Relaxed crystal structures

IrS4 (P21/c), relaxed in r2SCAN:
{"group": "P2_1/c", "cell": {"a": 6.619, "b": 4.652, "c": 6.509, "beta": 87.72}, "sites": [["Ir", "2a", 0, 0, 0], ["S", "4e", 0.1831, 0.171, 0.7053], ["S", "4e", 0.2667, 0.6818, 0.0346]]}

IrS4 (C2/m), relaxed in r2SCAN:
{"group": "C2/m", "cell": {"a": 9.97, "b": 6.46, "c": 6.319, "beta": 103.82}, "sites": [["Ir", "4e", 0.25, 0.25, 0], ["S", "4i", 0.4315, 0, 0.1051], ["S", "4i", 0.1677, 0, 0.7222], ["S", "4i", 0.1579, 0, 0.2025], ["S", "4i", 0.2991, 0, 0.5111]]}
